Relaxed structures from a DFT study of an O vacancy near the interface of SiO2 on the polar faces of GaN

They can include metastable forms and reference structures, such as a clean host or a free molecule. Learned potentials proposed many of the starting structures, and made any amorphous part.

A periodic cell (Ga158H12N150O145Si66), relaxed in HSE06:
531
Lattice="11.0371 11.4701 0 -11.9201 11.4701 0 0.483 -0.349 25.1699" pbc="T T T"
N -9.17 8.868 0.439
N 2.306 8.856 0.45
N -3.011 7.215 0.503
N -3.461 18.694 0.509
N -6.885 11.135 0.608
N 4.591 11.13 0.622
N -2.097 4.197 0.709
N 3.225 5.745 0.728
N 0.121 6.492 0.732
N -6.061 8.028 0.689
N 5.412 8.026 0.701
N -2.536 15.671 0.707
N 5.807 16.365 0.747
N 2.785 17.221 0.717
N -0.319 17.968 0.723
N -0.768 9.578 0.834
N -10.027 11.95 0.847
N -5.671 16.366 0.751
N -1.208 21.051 0.83
N -1.168 1.204 0.915
N 1.009 3.482 0.86
N -3.759 10.371 0.854
N 7.718 10.366 0.856
N 1.447 11.941 0.858
N -1.607 12.676 0.916
N -4.722 13.412 0.905
N 6.754 13.409 0.91
N 0.57 14.953 0.856
N -7.809 14.205 0.971
N 3.67 14.205 0.975
Ga -7.4 9.366 1.217
Ga 4.072 9.361 1.23
Ga -3.464 5.449 1.265
Ga 1.882 7.074 1.277
Ga -1.222 7.749 1.26
Ga -4.273 8.56 1.32
Ga 7.198 8.56 1.332
Ga -10.446 10.107 1.315
Ga 1.031 10.098 1.323
Ga -3.906 16.921 1.266
Ga 1.443 18.551 1.266
Ga -1.664 19.223 1.256
Ga -2.504 2.447 1.445
Ga 2.764 4.007 1.443
Ga -0.357 4.752 1.373
Ga 4.998 6.216 1.379
Ga -5.163 11.6 1.391
Ga 6.314 11.597 1.399
Ga -8.201 12.368 1.361
Ga 3.274 12.368 1.365
Ga -2.943 13.92 1.443
Ga 2.324 15.482 1.438
Ga -0.794 16.226 1.366
Ga 4.559 17.69 1.371
Ga 0.563 1.716 1.502
Ga -2.023 10.905 1.498
Ga 9.454 10.903 1.497
Ga 0.123 13.187 1.506
Ga -6.041 14.671 1.528
Ga 5.437 14.672 1.531
N -1.229 7.786 3.249
N -7.387 9.33 3.218
N 4.089 9.328 3.229
N 1.457 18.529 3.249
N -1.671 19.257 3.245
N -0.335 4.734 3.329
N -3.421 5.507 3.256
N -6.493 6.268 3.312
N 4.984 6.267 3.319
N 1.897 7.057 3.258
N -4.288 8.546 3.276
N 7.187 8.546 3.284
N -10.457 10.082 3.278
N 1.021 10.079 3.286
N -5.17 11.602 3.349
N -8.244 12.371 3.337
N 3.234 12.371 3.342
N -0.774 16.205 3.322
N -3.862 16.978 3.257
N 0.581 1.688 3.422
N -2.53 2.449 3.395
N 2.765 3.988 3.375
N -2.061 10.856 3.421
N 9.415 10.856 3.42
N 6.307 11.601 3.356
N 0.141 13.158 3.425
N -2.969 13.919 3.394
N -6.053 14.672 3.441
N 5.424 14.673 3.443
N 2.324 15.46 3.371
Ga 0.118 6.534 3.91
Ga -2.973 7.271 3.938
Ga -6.064 8.061 3.919
Ga 5.411 8.06 3.928
Ga -9.13 8.828 3.927
Ga 2.346 8.825 3.938
Ga 2.774 17.253 3.947
Ga -0.322 18.004 3.902
Ga -3.415 18.742 3.937
Ga -1.178 21.021 3.945
Ga -1.193 1.18 4.026
Ga 0.997 3.483 4
Ga -2.108 4.252 3.966
Ga -5.165 5.009 3.98
Ga 3.214 5.781 3.953
Ga -0.737 9.551 3.951
Ga -3.843 10.324 3.97
Ga 7.634 10.324 3.974
Ga -6.936 11.089 3.96
Ga 4.54 11.088 3.968
Ga -10.011 11.857 3.965
Ga 1.467 11.855 3.971
Ga -1.633 12.65 4.028
Ga -4.73 13.381 4.01
Ga 6.746 13.381 4.014
Ga -7.838 14.16 4.004
Ga 3.639 14.161 4.005
Ga 0.557 14.955 3.999
Ga -2.546 15.722 3.963
Ga -5.605 16.478 3.981
N 0.995 3.467 5.93
N -2.111 4.249 5.916
N -5.176 5.007 5.927
N 3.226 5.769 5.899
N 0.125 6.528 5.883
N -2.974 7.281 5.901
N -6.054 8.055 5.892
N 5.422 8.055 5.9
N -9.129 8.833 5.889
N 2.348 8.832 5.899
N -0.732 9.56 5.904
N -3.843 10.326 5.926
N 7.634 10.326 5.928
N -6.934 11.093 5.924
N 4.542 11.091 5.932
N -10.027 11.855 5.918
N 1.451 11.853 5.924
N -4.746 13.389 5.945
N 6.73 13.389 5.949
N 0.555 14.935 5.93
N -2.55 15.719 5.913
N -5.617 16.477 5.927
N 2.786 17.238 5.892
N -0.316 17.997 5.875
N -3.416 18.752 5.899
N -1.174 21.031 5.898
N -1.634 12.636 5.974
N 9.843 12.637 5.971
N -7.844 14.168 5.952
N 3.633 14.166 5.955
Ga -0.334 4.736 6.53
Ga 1.904 7.044 6.511
Ga -1.211 7.795 6.54
Ga -2.065 10.821 6.548
Ga 9.413 10.822 6.544
Ga -2.981 13.926 6.536
Ga 8.495 13.926 6.537
Ga -0.773 16.205 6.528
Ga 1.463 18.512 6.499
Ga -1.651 19.264 6.533
Ga 0.593 1.675 6.564
Ga 2.749 3.999 6.553
Ga -3.428 5.514 6.591
Ga 4.983 6.275 6.571
Ga 7.186 8.55 6.569
Ga -4.292 8.55 6.567
Ga -7.367 9.314 6.569
Ga 4.107 9.312 6.58
Ga 1.013 10.083 6.582
Ga -5.165 11.601 6.565
Ga 6.312 11.601 6.568
Ga -8.27 12.366 6.552
Ga 3.206 12.366 6.559
Ga 0.153 13.145 6.57
Ga -6.062 14.69 6.551
Ga 5.414 14.691 6.554
Ga 2.307 15.469 6.554
Ga -3.867 16.983 6.588
Ga 4.541 17.747 6.567
Ga 0.573 21.554 6.569
N 1.925 7.048 8.441
N 1.485 18.514 8.427
N 0.605 1.667 8.521
N 2.717 4.01 8.492
N -0.342 4.715 8.473
N 4.988 6.27 8.533
N -1.219 7.799 8.495
N -4.283 8.555 8.533
N 7.194 8.555 8.534
N -7.353 9.314 8.545
N -2.045 10.807 8.498
N 9.432 10.808 8.493
N -5.156 11.606 8.521
N 6.319 11.605 8.524
N -8.278 12.369 8.503
N 3.195 12.367 8.511
N 0.167 13.133 8.528
N -2.999 13.922 8.463
N 8.477 13.921 8.464
N -6.076 14.696 8.497
N 5.4 14.697 8.501
N 2.274 15.479 8.494
N -0.78 16.183 8.471
N 4.545 17.742 8.531
N -1.659 19.266 8.486
N 0.572 21.56 8.545
N -3.449 5.508 8.555
N 4.119 9.31 8.558
N 1.014 10.088 8.561
N -3.887 16.978 8.55
Ga 0.154 6.519 9.001
Ga -1.652 12.64 9.013
Ga 9.824 12.64 9.011
Ga -0.284 17.988 8.994
Ga -2.11 4.218 9.125
Ga -6.933 11.131 9.119
Ga 4.542 11.129 9.124
Ga -4.756 13.415 9.124
Ga 6.719 13.415 9.126
Ga -7.871 14.197 9.053
Ga 3.605 14.195 9.058
Ga -2.548 15.689 9.123
Ga 1.89 20.264 9.133
Ga 0.974 3.461 9.175
Ga 3.213 5.772 9.173
Ga -2.971 7.283 9.197
Ga -6.019 8.023 9.201
Ga 5.459 8.022 9.205
Ga 2.326 8.796 9.164
Ga -0.731 9.541 9.217
Ga -3.806 10.338 9.165
Ga 7.671 10.338 9.164
Ga -10.014 11.862 9.218
Ga 1.463 11.857 9.241
Ga 0.533 14.927 9.184
Ga -5.655 16.451 9.231
Ga 5.819 16.453 9.235
Ga 2.771 17.241 9.171
Ga -3.41 18.752 9.193
Ga -1.174 21.011 9.202
N 0.216 6.519 10.866
N -1.686 12.65 10.889
N 9.791 12.65 10.89
N -7.934 14.226 10.936
N 3.541 14.224 10.941
N -0.221 17.987 10.858
N -2.128 4.2 11.064
N 3.226 5.763 11.096
N 2.366 8.803 11.125
N -3.74 10.366 11.113
N 7.738 10.366 11.111
N -6.946 11.148 11.103
N 4.528 11.145 11.102
N -4.796 13.422 11.072
N 6.678 13.421 11.073
N -2.564 15.673 11.061
N 2.783 17.234 11.094
N 1.929 20.269 11.08
N 0.894 3.431 11.196
N -2.976 7.269 11.175
N -5.998 8.05 11.221
N 5.482 8.045 11.223
N 0.453 14.895 11.205
N -5.7 16.419 11.238
N 5.769 16.422 11.247
N -3.413 18.739 11.17
N -1.13 20.952 11.237
N -0.688 9.482 11.263
N -9.993 11.874 11.28
N 1.486 11.86 11.312
Ga -7.354 9.338 11.46
Ga 4.129 9.336 11.475
Ga -0.382 4.841 11.596
Ga -0.818 16.311 11.596
Ga 0.437 1.578 11.669
Ga -1.137 7.593 11.668
Ga -1.942 10.906 11.673
Ga 9.534 10.901 11.677
Ga -5.122 11.628 11.695
Ga 6.352 11.625 11.691
Ga -8.174 12.517 11.725
Ga 3.303 12.514 11.732
Ga -0.008 13.039 11.703
Ga -2.999 13.883 11.653
Ga 8.475 13.879 11.658
Ga -6.202 14.587 11.71
Ga 5.272 14.585 11.714
Ga -1.573 19.063 11.657
Ga 2.715 3.995 11.777
Ga -3.466 5.446 11.761
Ga 1.889 6.989 11.785
Ga 2.271 15.466 11.781
Ga -3.901 16.917 11.762
Ga 1.45 18.469 11.771
Ga 4.919 6.255 11.946
Ga -4.214 8.62 11.886
Ga 7.268 8.617 11.88
Ga 0.65 21.499 11.912
Ga 1.086 10.02 11.99
Ga 4.467 17.735 11.953
O -1.296 17.517 13.045
O -0.865 6.035 13.05
O -0.956 11.809 13.175
O 10.47 11.758 13.187
O -7.047 13.53 13.195
O 4.425 13.516 13.2
H 2.713 3.917 13.305
H 1.653 6.891 13.293
H 2.284 15.402 13.311
H 1.232 18.409 13.285
O -5.269 11.327 13.439
O 6.161 11.287 13.425
O 8.48 13.448 13.417
O -2.972 13.465 13.417
O -3.308 5.303 13.551
O -3.733 16.773 13.551
O 7.391 8.946 13.672
O -4.094 8.956 13.678
O -9.991 9.759 13.652
O 4.825 6.301 13.773
O 1.385 9.707 13.761
O 4.344 17.849 13.779
Si -1.889 5.568 14.236
Si -2.092 12.405 14.241
Si 9.35 12.382 14.247
Si -2.315 17.05 14.235
Si -4.405 10.376 14.399
Si 7.031 10.354 14.396
O -2.969 11.124 14.727
O 3.227 8.052 14.807
O 8.439 11.135 14.763
Si -6.973 13.902 14.799
Si 4.499 13.87 14.808
Si -9.093 9.483 14.944
O -5.869 15.104 14.877
O 5.617 15.06 14.897
O 2.712 19.533 14.933
O -1.354 4.239 14.955
Si 2.336 9.387 15.015
O -7.924 10.619 14.957
O -1.769 15.724 14.951
Si 3.951 6.636 15.086
O 3.422 10.602 15.089
Si 3.486 18.128 15.117
O 2.805 5.482 15.292
O -1.874 6.809 15.275
O -8.422 14.387 15.322
O 3.058 14.378 15.33
O 2.372 16.944 15.309
O -2.305 18.292 15.272
O -0.91 1.671 15.445
O -1.339 13.154 15.457
O 0.968 3.494 15.658
O 6.041 10.207 15.684
O -5.365 10.272 15.716
O 4.935 12.625 15.725
O -6.512 12.673 15.724
O 0.538 14.966 15.682
Si -0.596 3.192 15.917
Si 2.475 4.024 15.909
Si -1.029 14.677 15.926
Si 2.046 15.488 15.927
O -4.103 5.788 16.044
Si 4.687 11.044 16.003
Si -6.746 11.087 15.971
O -4.559 17.309 16.027
Si 6.333 15.737 16.184
Si -5.149 15.783 16.161
O 1.077 21.041 16.291
Si -2.97 6.904 16.444
O 1.564 9.197 16.428
Si -3.407 18.406 16.435
O -6.688 6.747 16.53
O 4.78 6.756 16.515
O -3.318 8.474 16.691
O 8.187 8.512 16.665
O 7.457 14.722 16.729
O -4.014 14.773 16.694
O -1.43 21.343 16.857
O -0.909 9.577 16.961
O -6.297 15.902 17.303
O 5.18 15.879 17.316
O -1.124 3.337 17.458
O 2.598 4.135 17.492
Si -2.428 9.551 17.532
Si 9.016 9.643 17.494
O -7.267 10.829 17.478
O 4.27 10.786 17.537
O -1.571 14.825 17.461
O 2.178 15.59 17.51
Si 0.045 21.062 17.502
Si 0.547 9.279 17.683
O -3.26 10.934 17.682
O 8.092 10.956 17.695
Si 5.264 5.924 17.845
O -2.349 6.438 17.865
Si 4.833 17.377 17.852
O -2.814 17.922 17.858
Si -3.099 14.672 18.034
Si -2.643 3.181 18.056
O 0.082 19.638 18.295
O -10.571 10.794 18.52
O 0.943 10.606 18.581
O -4.867 6.4 18.676
O 6.596 6.414 18.683
O -3.342 13.274 18.783
O 8.174 13.271 18.842
Si 2.7 4.921 18.881
O 4.05 5.827 18.899
Si 2.306 16.331 18.919
O 3.631 17.27 18.919
O 9.386 9.197 19.012
Si -7.033 11.317 19.004
Si -3.876 11.765 18.953
Si 7.583 11.781 19.01
O -3.105 4.342 19.098
Si -3.335 5.948 19.062
O 1.436 5.933 19.054
O -2.14 9.134 19.075
Si 4.463 11.3 19.054
O -5.468 11.703 19.08
O -3.563 15.82 19.09
Si -3.789 17.428 19.056
O 5.998 11.768 19.183
O 1.029 17.28 19.205
O 3.573 12.637 19.277
O -7.882 12.68 19.273
Si 0.939 7.456 19.415
Si 0.554 18.777 19.588
O 2.837 3.703 19.931
O -7.456 10.083 19.995
O 4.053 10.069 20.046
Si -10.717 11.341 20.044
O 2.445 15.113 19.951
O 2.23 8.139 20.134
Si 0.767 11.282 20.054
O 1.667 1.408 20.244
O 1.196 12.839 20.189
O 1.829 19.537 20.224
O -3.318 11.099 20.328
Si -8.792 13.615 20.257
Si 2.669 13.553 20.267
O -2.882 6.616 20.45
Si -2.059 10.101 20.381
Si 9.449 10.104 20.359
O 8.164 11.071 20.35
O -3.314 18.09 20.442
O -0.282 7.246 20.517
O -0.772 11.067 20.473
O 10.706 11.109 20.473
O -0.683 18.605 20.643
Si -8.605 9.393 20.927
Si 2.869 9.392 20.934
O -9.796 10.478 21.044
O 1.712 10.509 21.106
Si -1.714 7.393 21.263
Si -2.147 18.833 21.286
O -2.034 8.966 21.513
O -2.422 20.419 21.471
O -7.964 13.706 21.643
O 3.469 13.635 21.667
O -6.579 11.542 22.34
O -8.23 8.939 22.448
O 3.227 8.873 22.436
O 4.899 11.519 22.36
O -1.81 6.773 22.79
Si -7.102 12.983 22.79
Si 4.37 12.958 22.806
O -2.274 18.234 22.812
O -5.748 8.981 23.421
O 5.711 8.974 23.433
O 4.935 4.511 23.503
O 1.123 7.65 23.535
O 4.497 15.987 23.493
O 0.702 19.129 23.518
O -1.693 2.245 23.625
O -3.108 4.432 23.646
O -0.419 4.61 23.553
O 2.338 5.049 23.576
O -4.495 6.583 23.647
O -5.889 13.739 23.561
O -2.121 13.72 23.622
O 5.581 13.736 23.558
O -3.55 15.899 23.647
O -0.857 16.087 23.552
O 1.901 16.529 23.564
O 1.113 1.187 23.743
O 6.97 6.58 23.662
O 0.682 12.642 23.742
O 4.269 6.93 23.828
O -3.156 8.643 23.85
O 8.311 8.648 23.832
Si 2.308 8.687 23.78
Ga -5.877 10.725 23.775
O -1.57 10.663 23.846
Ga 5.6 10.716 23.799
O 9.904 10.661 23.844
O -4.129 11.231 23.816
O 7.344 11.233 23.828
O 3.839 18.409 23.813
Si 1.87 20.181 23.775
Ga 0.774 5.9 23.943
Si -2.935 7.057 23.924
O -9.802 10.213 23.873
O 1.698 10.198 23.88
O -8.236 12.547 23.934
Ga 0.338 17.381 23.932
Si -3.394 18.533 23.938
O 3.255 12.526 23.968
Ga -5.312 15.492 23.967
Ga 6.165 15.489 23.962
Ga -0.629 0.901 24.111
Si -1.683 3.781 24.056
Si 3.783 5.397 24.103
Si -5.731 7.577 24.089
Si 5.734 7.572 24.103
Ga -1.063 12.373 24.112
Si -2.12 15.256 24.054
Si 3.348 16.877 24.091
Si -3.033 10.176 24.257
Si 8.44 10.176 24.259
Si 1.881 11.748 24.269
Si -9.602 11.764 24.259
H 1.502 3.08 25.008
H -0.34 9.348 24.989
H 1.063 14.547 25.005
H -0.784 20.824 24.985
H -4.266 13.028 25.051
H 7.211 13.022 25.056
H -7.249 13.871 25.126
H 4.233 13.868 25.131
